Relaxed structures: MgScSe2I

One point defect at a time was put into MgScSe2I: Mg vacancy; I vacancy. The perfect cell has 25 atoms. Its lattice was held, and the atoms relaxed.

A neutral I vacancy in MgScSe2I (I-4m2), 25-atom cell, relaxed in PBEsol (GPAW):
{"group": "I-4", "cell": {"a": 9.531, "c": 15.915}, "sites": [["I", "8g", 0.1061, 0.2021, 0.2546], ["Mg", "2c", 0, 0.5, 0.25], ["Mg", "8g", 0.1025, 0.1774, 0.7495], ["Sc", "2a", 0, 0, 0], ["Sc", "8g", 0.106, 0.7013, 0.4973], ["Se", "4f", 0, 0.5, 0.0885], ["Se", "8g", 0.0879, 0.2065, 0.9098], ["Se", "8g", 0.0979, 0.2163, 0.5897]]}
